Relaxed crystal structures

CaGa2Al2As4 (P-3m1), relaxed in r2SCAN:
{"group": "P-3m1", "cell": {"a": 3.993, "c": 14.933}, "sites": [["Ca", "1a", 0, 0, 0], ["As", "2d", "1/3", "2/3", 0.1293], ["Al", "2d", "2/3", "1/3", 0.1975], ["As", "2d", "2/3", "1/3", 0.3579], ["Ga", "2c", 0, 0, 0.4179]]}

NaGaAlSnAs3 (R3m), relaxed in r2SCAN:
{"group": "R3m", "cell": {"a": 4.009, "c": 37.677}, "sites": [["Na", "3a", 0, 0, 0], ["As", "3a", 0, 0, 0.384], ["Al", "3a", 0, 0, 0.7405], ["As", "3a", 0, 0, 0.8064], ["Ga", "3a", 0, 0, 0.1608], ["As", "3a", 0, 0, 0.2264], ["Sn", "3a", 0, 0, 0.5947]]}

LiGaAl2SnAs4 (R3m), relaxed in r2SCAN:
{"group": "R3m", "cell": {"a": 4.002, "c": 46.694}, "sites": [["Li", "3a", 0, 0, 0], ["As", "3a", 0, 0, 0.3639], ["Al", "3a", 0, 0, 0.7174], ["As", "3a", 0, 0, 0.77], ["Al", "3a", 0, 0, 0.1208], ["As", "3a", 0, 0, 0.1736], ["Ga", "3a", 0, 0, 0.5244], ["As", "3a", 0, 0, 0.5768], ["Sn", "3a", 0, 0, 0.9382]]}

LiGaAl2SnAs4 (P3m1), relaxed in r2SCAN:
{"group": "P3m1", "cell": {"a": 3.991, "c": 15.33}, "sites": [["Li", "1a", 0, 0, 0], ["As", "1b", "1/3", "2/3", 0.0957], ["Al", "1c", "2/3", "1/3", 0.1567], ["As", "1c", "2/3", "1/3", 0.3173], ["Al", "1a", 0, 0, 0.3706], ["As", "1a", 0, 0, 0.5316], ["Ga", "1b", "1/3", "2/3", 0.585], ["As", "1b", "1/3", "2/3", 0.745], ["Sn", "1c", "2/3", "1/3", 0.832]]}

LiGaAl2GeAs4 (R3m), relaxed in r2SCAN:
{"group": "R3m", "cell": {"a": 3.944, "c": 45.787}, "sites": [["Li", "3a", 0, 0, 0], ["As", "3a", 0, 0, 0.3648], ["Al", "3a", 0, 0, 0.719], ["As", "3a", 0, 0, 0.7727], ["Al", "3a", 0, 0, 0.1245], ["As", "3a", 0, 0, 0.1783], ["Ga", "3a", 0, 0, 0.53], ["As", "3a", 0, 0, 0.5836], ["Ge", "3a", 0, 0, 0.9416]]}

NaGaAlSnAs3 (R3m), relaxed in r2SCAN:
{"group": "R3m", "cell": {"a": 4.019, "c": 38.906}, "sites": [["Na", "3a", 0, 0, 0], ["As", "3a", 0, 0, 0.7143], ["Al", "3a", 0, 0, 0.4038], ["As", "3a", 0, 0, 0.4673], ["Ga", "3a", 0, 0, 0.1545], ["As", "3a", 0, 0, 0.2177], ["Sn", "3a", 0, 0, 0.918]]}

LiGa2Al4SnAs7 (R3m), relaxed in r2SCAN:
{"group": "R3m", "cell": {"a": 4.009, "c": 76.233}, "sites": [["Li", "3a", 0, 0, 0], ["As", "3a", 0, 0, 0.352], ["Ga", "3a", 0, 0, 0.6979], ["As", "3a", 0, 0, 0.7301], ["Al", "3a", 0, 0, 0.074], ["As", "3a", 0, 0, 0.1064], ["Al", "3a", 0, 0, 0.4505], ["As", "3a", 0, 0, 0.4827], ["Al", "3a", 0, 0, 0.8268], ["As", "3a", 0, 0, 0.8591], ["Al", "3a", 0, 0, 0.2032], ["As", "3a", 0, 0, 0.2355], ["Ga", "3a", 0, 0, 0.5795], ["As", "3a", 0, 0, 0.6116], ["Sn", "3a", 0, 0, 0.9621]]}

LiGa3Al6SnAs10 (R3m), relaxed in r2SCAN:
{"group": "R3m", "cell": {"a": 4.009, "c": 105.621}, "sites": [["Li", "3a", 0, 0, 0], ["As", "3a", 0, 0, 0.3467], ["Al", "3a", 0, 0, 0.6889], ["As", "3a", 0, 0, 0.7122], ["Al", "3a", 0, 0, 0.0533], ["As", "3a", 0, 0, 0.0765], ["Al", "3a", 0, 0, 0.4176], ["As", "3a", 0, 0, 0.4409], ["Al", "3a", 0, 0, 0.782], ["As", "3a", 0, 0, 0.8053], ["Al", "3a", 0, 0, 0.1464], ["As", "3a", 0, 0, 0.1697], ["Al", "3a", 0, 0, 0.5108], ["As", "3a", 0, 0, 0.5341], ["Ga", "3a", 0, 0, 0.8752], ["As", "3a", 0, 0, 0.8984], ["Ga", "3a", 0, 0, 0.2395], ["As", "3a", 0, 0, 0.2627], ["Ga", "3a", 0, 0, 0.6037], ["As", "3a", 0, 0, 0.6269], ["Sn", "3a", 0, 0, 0.9727]]}

LiGa2Al4SnAs7 (P3m1), relaxed in r2SCAN:
{"group": "P3m1", "cell": {"a": 3.997, "c": 24.964}, "sites": [["Li", "1a", 0, 0, 0], ["As", "1b", "1/3", "2/3", 0.0593], ["Al", "1c", "2/3", "1/3", 0.0966], ["As", "1c", "2/3", "1/3", 0.1953], ["Al", "1a", 0, 0, 0.2279], ["As", "1a", 0, 0, 0.3268], ["Al", "1b", "1/3", "2/3", 0.3596], ["As", "1b", "1/3", "2/3", 0.4585], ["Al", "1c", "2/3", "1/3", 0.4912], ["As", "1c", "2/3", "1/3", 0.59], ["Ga", "1a", 0, 0, 0.6229], ["As", "1a", 0, 0, 0.7215], ["Ga", "1b", "1/3", "2/3", 0.7546], ["Sn", "1b", "1/3", "2/3", 0.8613], ["As", "1c", "2/3", "1/3", 0.9133]]}
